Relaxed structures: amorphous Fe44Co33P23

A learned potential made each cell by melting and quenching, and DFT then relaxed it at 0 K.

A cell of the glass, with its volume free (33 Co, 44 Fe and 23 P atoms), relaxed in r2SCAN:
100
Lattice="10.4523 0 0 0 10.4523 0 0 0 10.4523" pbc="T T T"
P 8.244 2.834 0.249
Fe 3.532 3.257 0.208
Fe 3.906 5.767 0.179
Co 5.095 9.936 0.549
Co 9.563 1.088 0.667
Fe 5.965 3.709 0.67
Co 6.88 8.011 0.659
Fe 1.46 1.897 0.804
Co 8.041 5.358 0.809
Co 10.134 3.722 0.865
Co 1.218 9.892 0.914
Fe 7.11 0.993 1.122
P 4.735 1.649 1.195
P 5.948 6.04 1.3
Co 10.168 6.283 1.438
Fe 1.919 4.775 1.791
Fe 1.714 7.535 1.823
Fe 9.006 9.194 1.792
P 3.206 9.508 1.826
Fe 4.663 7.783 2.094
Co 8.272 3.296 2.4
Fe 4.262 4.745 2.397
P 6.661 9.551 2.357
P 0.014 0.328 2.497
Co 3.318 2.546 2.778
Co 5.963 2.511 2.913
P 10.349 4.396 2.892
Co 4.745 0.223 2.991
Co 0.729 2.447 3.015
Fe 7.137 7.317 3.005
Co 2.135 0.395 3.106
Fe 6.587 4.864 3.066
P 9.4 7.493 3.176
Co 8.465 1.197 3.319
P 2.866 6.323 3.385
Co 8.73 5.453 3.696
Fe 0.698 6.252 3.92
Fe 0.536 8.883 3.899
Co 3.309 8.638 4.114
Co 4.839 6.569 4.213
Fe 2.079 4.185 4.272
Fe 5.879 8.903 4.469
P 4.511 2.027 4.632
Fe 8.376 9.505 4.598
Fe 0.032 0.768 4.703
Co 6.503 0.839 4.671
Co 5.111 4.155 4.737
Fe 7.441 3.17 4.824
Fe 9.994 3.204 5.041
Fe 2.24 1.944 5.148
P 2.086 10.173 5.19
Fe 6.79 6.2 5.266
Fe 9.139 7.251 5.446
P 8.642 5.021 5.833
Fe 2.717 6.197 5.783
P 0.833 7.446 5.856
Fe 4.451 10.444 5.874
Fe 8.447 1.152 6.061
Fe 5.058 7.894 6.424
P 7.371 8.123 6.397
Co 3.742 3.487 6.53
Fe 0.27 9.55 6.549
P 1.424 3.56 6.561
P 4.71 5.579 6.594
Fe 2.803 8.516 6.616
Fe 0.178 5.462 6.817
Co 6.498 4.422 6.869
Co 6.605 10.128 6.885
Co 0.347 1.666 6.97
Fe 6.239 2.097 7.025
Co 2.384 0.334 7.331
Fe 8.769 3.288 7.256
P 4.108 1.566 7.69
Co 8.11 6.017 7.825
P 9.347 0.153 7.934
Fe 9.457 7.993 7.889
Fe 1.335 7.173 8.082
Fe 2.42 4.907 8.186
Fe 3.808 6.818 8.335
Co 4.517 9.546 8.43
Fe 2.168 2.444 8.574
Fe 6.919 8.14 8.555
Fe 4.763 4.016 8.685
P 2.005 9.191 8.773
Co 7.896 1.386 8.888
Fe 7.274 3.791 9.002
Fe 10.141 2.627 9.139
Co 0.648 0.371 9.198
Fe 9.946 5.358 9.253
P 6.598 10.183 9.325
Co 6.224 5.883 9.443
Fe 5.423 1.691 9.469
Co 8.717 9.557 9.843
Fe 3.141 0.599 9.865
P 5.107 7.876 9.856
P 8.605 7.217 9.987
P 1.424 4.02 10.072
Co 1.666 6.207 10.199
Co 0.262 8.11 10.163
Co 3.08 8.354 10.395

A cell of the glass, with its volume free (33 Co, 44 Fe and 23 P atoms), relaxed in r2SCAN:
100
Lattice="10.4602 0 0 0 10.4602 0 0 0 10.4602" pbc="T T T"
P 1.728 0.512 0.013
Fe 4.433 8.329 0.116
Fe 8.143 8.285 0.137
P 1.21 4.027 0.169
P 4.068 6.079 0.27
Co 3.8 0.145 0.393
Fe 9.443 3.616 0.423
P 0.187 7.735 0.461
Co 2.703 2.548 0.565
Co 6.368 6.303 1.033
Fe 6.253 9.841 1.018
Fe 7.992 1.351 1.077
Fe 0.025 1.469 1.416
Fe 5.179 1.82 1.486
Fe 4.841 4.197 1.467
Fe 0.2 5.554 1.487
Co 2.659 5.093 1.723
Co 7.293 3.836 1.88
Co 0.774 9.622 2.011
P 7.165 7.949 2.248
Fe 4.68 7.235 2.3
Fe 1.76 7.272 2.271
Fe 9.428 7.561 2.267
P 3.994 9.535 2.29
Fe 2.486 1.071 2.401
Co 1.037 3.413 2.552
Fe 8.811 10.005 2.619
P 9.326 4.014 2.707
P 6.651 0.835 2.898
P 5.921 5.223 3.144
Co 8.409 2.039 3.421
Fe 3.55 3.218 3.35
Co 5.948 9.277 3.506
Co 5.993 2.932 3.625
Co 0.014 0.819 3.797
Fe 3.548 5.68 3.864
Co 10.33 5.782 3.852
Fe 3.229 8.206 4.001
Fe 4.44 0.788 4.086
Fe 0.316 8.702 4.126
P 1.668 2.22 4.345
Fe 7.984 5.193 4.252
Fe 8.267 7.712 4.34
Fe 2.236 10.325 4.425
Fe 5.793 7.091 4.72
Fe 10.101 3.228 4.758
P 1.609 6.771 4.891
Co 1.764 4.515 4.969
Fe 6.764 0.843 5.163
Co 5.553 4.786 5.33
Co 8.855 9.781 5.46
P 8.911 1.461 5.602
P 5.25 2.555 5.595
P 6.777 9.071 5.678
Co 4.477 9.322 5.661
Fe 7.569 3.432 5.846
Co 3.145 2.174 5.87
Co 10.014 7.341 6.023
Fe 3.766 6.914 6.163
Co 0.773 1.073 6.253
Co 9.753 4.913 6.26
Fe 1.953 8.566 6.339
Co 7.526 6.145 6.384
P 2.921 0.166 6.686
Co 3.567 4.582 6.677
P 10.437 9.36 6.775
Co 5.017 0.829 6.975
Fe 1.391 3.346 7.004
Co 5.777 7.878 7.19
Co 9.547 2.762 7.278
Fe 1.532 5.953 7.263
P 5.598 5.598 7.431
Fe 7.28 1.63 7.544
Fe 5.323 3.194 7.722
P 9.18 6.365 7.843
Fe 8.183 8.647 7.757
Co 9.501 0.409 7.956
Fe 7.806 4.318 8.185
Co 1.461 10.189 8.321
Fe 3.959 9.368 8.391
Fe 3.138 1.672 8.549
P 2.301 7.837 8.45
Co 3.966 6.532 8.613
Fe 10.453 8.075 8.635
Fe 0.1 4.587 8.664
Fe 2.865 4.17 8.891
Fe 7.004 6.76 8.978
P 6.143 8.959 9.112
Fe 0.734 2.111 9.167
Fe 5.471 0.803 9.301
P 8.926 1.997 9.376
Fe 7.708 0.033 9.548
Co 5.5 4.837 9.565
Co 6.897 2.751 9.899
Co 1.64 6.209 9.941
P 4.607 2.861 9.962
Co 9.299 6.156 10.001
Fe 10.004 10.041 10.262
P 7.56 4.885 10.448
Co 1.987 8.815 10.354

A cell of the glass, with its volume free (33 Co, 44 Fe and 23 P atoms), relaxed in r2SCAN:
100
Lattice="10.424 0 0 0 10.424 0 0 0 10.424" pbc="T T T"
Fe 1.364 2.715 0.319
P 7.848 8.054 0.295
Fe 8.813 10.037 0.304
P 0.27 6.511 0.365
P 6.573 4.959 0.617
Co 0.852 0.474 0.784
Co 2.467 6.896 1.019
Fe 7.208 1.435 1.113
Fe 5.437 3.085 1.146
Co 2.806 9.47 1.198
P 5.053 10.359 1.171
Co 4.838 8.092 1.334
Fe 0.349 8.609 1.284
Fe 8.431 3.916 1.41
Fe 3.308 1.347 1.518
Fe 9.554 1.845 1.843
Fe 0.578 4.611 1.829
Fe 4.644 5.648 1.885
Fe 7.039 6.701 1.932
Fe 2.879 3.849 2.025
Co 6.869 9.487 2.136
Co 9.481 6.34 2.328
P 1.287 2.153 2.53
P 9.09 9.856 2.507
P 2.023 8.268 2.87
Fe 5.478 1.342 3.137
Co 1.443 10.402 3.133
P 4.796 3.581 3.292
P 5.747 7.917 3.272
Co 7.965 1.086 3.469
Fe 7.006 3.383 3.479
Co 1.413 6.193 3.481
Co 3.712 7.157 3.599
Co 10.291 8.349 3.634
Fe 3.872 9.771 3.559
Fe 9.353 3.824 3.659
P 7.971 5.612 3.788
Fe 3.136 2.027 3.922
Fe 1.212 3.941 4.083
Fe 7.949 8.113 4.073
Co 3.3 4.813 4.211
Fe 5.778 5.619 4.28
Co 0.205 1.667 4.464
Fe 6.211 10.073 4.699
Fe 9.973 6.142 4.99
P 8.69 2.32 5.223
P 0.213 9.911 5.165
Co 1.747 8.203 5.277
Fe 5.391 7.823 5.411
Co 2.214 0.349 5.502
Co 6.587 1.951 5.483
Co 8.55 0.175 5.732
Co 4.466 1.204 5.736
Co 4.875 3.671 5.713
P 3.889 6.121 5.763
P 3.728 9.203 5.835
Fe 7.622 4.332 5.875
Fe 2.38 3.066 5.99
Co 7.615 6.662 5.95
Fe 10.259 3.759 6.078
Fe 1.647 5.459 6.231
Fe 9.504 8.308 6.343
P 7.303 8.913 6.438
Fe 10.405 1.405 7.041
Fe 5.61 5.882 7.206
P 0.845 7.351 7.216
Fe 6.111 0.529 7.443
P 2.184 1.307 7.427
Co 8.183 2.136 7.43
Fe 3.169 7.562 7.398
Co 1.126 9.591 7.453
Co 9.538 5.861 7.572
Fe 6.095 3.317 7.675
Fe 5.483 8.508 7.707
Co 3.743 10.239 7.713
Fe 3.411 4.798 7.756
Co 3.986 2.432 7.912
P 9.551 3.671 8.153
P 7.47 5.338 8.231
Co 8.636 10.026 8.151
Co 7.627 7.595 8.286
Fe 1.412 3.305 8.355
Co 1.404 6.15 8.904
Fe 9.849 8.001 9.17
P 7.32 1.234 9.285
P 0.153 10.203 9.289
Fe 5.003 4.597 9.5
P 3.672 6.604 9.471
Fe 1.848 8.486 9.525
Fe 2.549 0.756 9.601
Co 7.621 3.531 9.571
Fe 9.584 1.866 9.74
Fe 4.173 8.978 9.662
Co 5.088 1.125 9.758
Co 6.526 9.526 9.831
Fe 5.885 6.914 9.916
P 3.651 2.832 10.115
Fe 10.186 4.394 10.085
Co 8.411 6.042 10.166
Co 2.59 4.724 10.303

A cell of the glass, with its volume free (33 Co, 44 Fe and 23 P atoms), relaxed in r2SCAN:
100
Lattice="10.4631 0 0 0 10.4631 0 0 0 10.4631" pbc="T T T"
Fe 0.056 6.022 0.162
Fe 6.572 9.909 0.262
P 0.335 3.847 0.354
Co 8.882 0.556 0.589
Fe 4.152 5.67 0.75
Co 3.388 8.21 0.68
Fe 6.345 1.943 0.77
Co 6.638 4.51 0.753
Fe 2.658 2.743 1.107
Fe 3.793 0.208 1.239
P 9.514 9.02 1.204
Fe 1.093 10.303 1.209
Fe 7.845 7.102 1.322
P 4.791 3.676 1.596
Co 9.013 4.288 1.566
Fe 1.817 5.098 1.858
Fe 1.193 7.837 1.925
P 8.296 2.173 1.96
Fe 0.28 2.331 2.008
Fe 5.481 8.346 1.995
P 5.701 0.284 2.361
P 10.251 6.031 2.435
Fe 5.928 5.968 2.507
P 3.539 6.885 2.533
Co 7.68 9.557 2.503
Fe 2.255 0.936 2.984
Co 4.456 2.12 3.036
Fe 9.598 0.426 3.093
Fe 6.627 3.715 3.222
Fe 9.585 8.035 3.226
Fe 3.201 9.065 3.172
P 2.22 3.252 3.371
Co 3.893 4.811 3.362
Co 8.331 5.585 3.403
Co 6.948 1.387 3.811
Fe 7.247 7.616 3.834
Co 8.892 3.019 3.862
Co 0.353 4.455 3.932
Co 0.878 9.566 4.019
Fe 1.786 6.758 4.148
Fe 5.96 9.596 4.282
Fe 4.816 7.314 4.436
Fe 0.616 1.877 4.556
P 2.718 10.321 5.053
P 8.886 1.196 5.201
Fe 5.029 3.191 5.164
Co 6.661 5.516 5.24
Co 8.841 9.433 5.192
Co 2.835 1.992 5.262
P 8.936 4.766 5.3
P 0.025 7.894 5.262
Fe 2.331 4.303 5.365
P 4.482 5.327 5.486
Fe 4.915 0.846 5.605
Co 8.622 6.894 5.693
Fe 7.346 2.96 5.789
Co 6.69 8.339 6.035
Co 4.31 8.958 6.098
Co 9.826 2.999 6.242
Fe 1.908 8.512 6.167
Co 7.118 0.448 6.269
Fe 0.319 5.772 6.322
Co 3 6.523 6.45
Fe 0.602 0.403 6.508
Fe 5.699 4.365 7.233
Co 5.225 6.935 7.183
Fe 2.986 0.365 7.32
P 5.96 1.902 7.403
Fe 3.864 2.763 7.385
Co 9.992 8.316 7.386
Co 1.524 2.555 7.518
P 2.015 4.741 7.482
Fe 8.218 4.739 7.505
P 8.182 9.454 7.482
Fe 7.454 7.067 7.966
P 9.79 1.993 8.145
Co 6.016 9.233 8.199
P 1.359 9.26 8.19
Co 3.406 8.355 8.258
Fe 1.39 6.747 8.37
Fe 10.402 4.288 8.527
P 9.669 6.534 8.56
Fe 3.783 5.898 8.76
Fe 7.607 0.779 8.941
Co 10.018 10.411 8.871
Co 6.804 3.135 9.035
P 5.977 5.335 9.215
Co 4.988 1.07 9.261
P 2.978 1.999 9.322
Fe 2.208 4.319 9.66
Fe 8.435 8.527 9.723
Co 2.506 10.338 9.724
P 4.562 9.408 9.79
Fe 0.797 1.848 9.942
Co 4.57 3.57 9.854
Fe 8.208 5.522 9.862
Fe 8.842 2.794 10.078
Co 0.584 8.442 10.09
Co 5.988 7.371 10.165
P 2.167 6.628 10.404
